Relaxed structures from a DFT study of Zr on In's site next to interstitial O in In2O3 (Ia-3); on the In site with 6 O at 2.13 to 2.23 Å

They can include metastable forms, forms that only their symmetry keeps from distorting, and reference structures, such as a clean host or a free molecule. Many lattices were held, and may come from another functional. Learned potentials proposed many of the starting structures, and made any amorphous part.

A supercell with the defect (63 In, 97 O and 1 Zr atoms, charge +1), relaxed in r2SCAN:
161
Lattice="0 -10.157 -10.157 0 -10.157 10.157 -10.157 0 10.157" pbc="T T T"
In -2.203 -10.149 -7.617
In 0 -7.615 -7.276
O -0.978 -11.574 -6.413
O -1.43 -8.811 -6.034
In -2.54 -12.358 -5.08
In -0.003 -10.161 -5.082
O -1.432 -13.898 -4.107
O -3.648 -8.809 -4.067
O -4.111 -11.586 -3.74
O -0.959 -6.452 -3.679
O -1.335 -11.128 -3.646
In -0.002 -12.705 -2.88
In -2.198 -15.239 -2.537
In -2.883 -10.185 -2.55
In -5.077 -12.709 -2.202
O -3.741 -14.267 -1.425
O -6.43 -11.14 -1.438
O -1.381 -9.161 -1.402
O -0.985 -3.722 -1.384
O -0.971 -13.809 -1.334
O -4.127 -8.765 -1.276
O -2.406 -6.531 -1.341
O -1.416 -16.573 -0.971
O -3.659 -11.496 -0.963
O -1.168 -6.636 -0.538
In -0.004 -20.308 0.001
In -2.541 -13.046 0.003
In -7.617 -12.344 -0.007
In -5.131 -10.204 0.01
In -5.055 -5.084 -0.021
In -2.54 -2.873 -0.01
Zr -2.635 -8.07 0.055
O -3.649 -16.569 0.965
O -1.429 -11.491 0.968
O -6.503 -8.82 0.984
O -3.628 -6.494 1.006
O -1.426 -1.34 0.969
O -0.973 -18.885 1.347
O -4.11 -13.806 1.341
O -1.041 -8.741 1.326
O -4.093 -3.687 1.329
O -1.337 -14.268 1.432
O -6.065 -11.594 1.351
O -8.823 -11.118 1.423
O -3.755 -9.211 1.441
O -6.401 -6.044 1.409
O -1.321 -4.095 1.406
In -5.126 -7.608 2.239
In -0.001 -2.52 2.216
In -2.877 -15.237 2.545
In -2.863 -5.075 2.542
In -7.291 -10.164 2.553
In -2.19 -10.191 2.57
In -5.083 -12.703 2.884
In -0.003 -7.615 2.87
In -5.072 -2.544 2.873
O -6.428 -14.26 3.647
O -3.752 -11.12 3.649
O -1.338 -6.052 3.647
O -6.408 -4.112 3.645
O -4.103 -16.667 3.724
O -1.332 -16.202 3.679
O -9.196 -13.811 3.744
O -0.959 -11.583 3.739
O -8.824 -9.186 3.657
O -4.108 -6.501 3.739
O -3.74 -0.967 3.656
O -6.058 -8.741 3.754
O -3.657 -13.891 4.112
O -6.506 -11.499 4.112
O -1.424 -8.816 4.095
O -8.716 -6.422 4.101
O -3.646 -3.737 4.097
In -5.111 -15.241 5.046
In -2.534 -17.428 5.089
In -7.627 -13.037 5.082
In -2.551 -12.323 5.061
In -5.088 -10.16 5.091
In -7.615 -7.96 5.082
In -2.539 -7.279 5.081
In -10.121 -5.088 5.076
In -5.074 -5.077 5.078
In -0.003 -5.081 5.083
In -7.609 -2.878 5.072
In -5.079 0.002 5.079
O -1.386 -13.842 5.969
O -8.736 -11.497 6.049
O -3.655 -8.818 6.044
O -6.503 -6.419 6.048
O -6.517 -16.577 6.054
O -3.771 -16.183 6.434
O -6.058 -13.804 6.411
O -4.109 -11.578 6.418
O -9.184 -8.74 6.408
O -0.971 -6.509 6.416
O -6.044 -3.654 6.411
O -6.407 -19.342 6.514
O -8.824 -14.269 6.507
O -1.339 -11.119 6.503
O -6.422 -9.187 6.513
O -3.739 -6.047 6.503
O -8.808 -4.102 6.504
In -5.069 -17.77 7.276
In -5.077 -7.615 7.279
In -2.292 -15.064 7.439
In -7.274 -15.232 7.615
In -7.957 -10.169 7.614
In -2.877 -10.147 7.621
In -7.267 -5.078 7.611
In -10.116 -7.631 7.931
In -10.152 -17.773 7.958
In -5.107 -12.669 7.954
O -8.803 -16.212 8.734
O -3.767 -14.197 8.702
O -6.425 -11.119 8.742
O -1.333 -9.18 8.733
O -8.824 -6.035 8.728
O -6.017 -16.668 8.818
O -9.189 -11.583 8.814
O -4.106 -8.722 8.817
O -6.057 -6.505 8.82
O -9.202 -1.441 8.822
O -8.721 -18.983 9.185
O -6.511 -13.904 9.188
O -3.647 -11.477 9.189
O -8.746 -8.817 9.185
O -6.51 -3.74 9.186
In -7.613 -17.436 10.153
In -10.154 -15.238 10.157
In -7.615 -12.361 10.161
In -10.149 -10.173 10.152
In -5.073 -10.152 10.159
In -2.538 -7.952 10.156
In -7.615 -7.279 10.162
In -5.08 -5.079 10.16
In -10.047 -4.961 10.164
O -8.733 -13.897 11.126
O -6.508 -8.823 11.127
O -8.683 -3.707 11.17
O -9.177 -16.663 11.498
O -6.04 -11.591 11.494
O -9.187 -6.497 11.491
O -8.819 -11.125 11.581
O -3.739 -9.183 11.582
O -6.419 -6.051 11.586
In -10.151 -12.705 12.355
In -5.075 -7.62 12.351
In -7.949 -15.233 12.687
In -7.272 -10.16 12.697
In -7.955 -5.094 12.717
O -8.824 -9.182 13.794
O -9.172 -13.81 13.892
O -6.047 -8.73 13.901
O -6.499 -11.496 14.262
O -8.737 -6.422 14.268
In -10.151 -10.15 15.235
In -7.618 -7.96 15.235
O -8.723 -11.491 16.201
O -9.184 -8.73 16.571
In -10.142 -12.686 17.419
In -7.962 -10.154 17.768
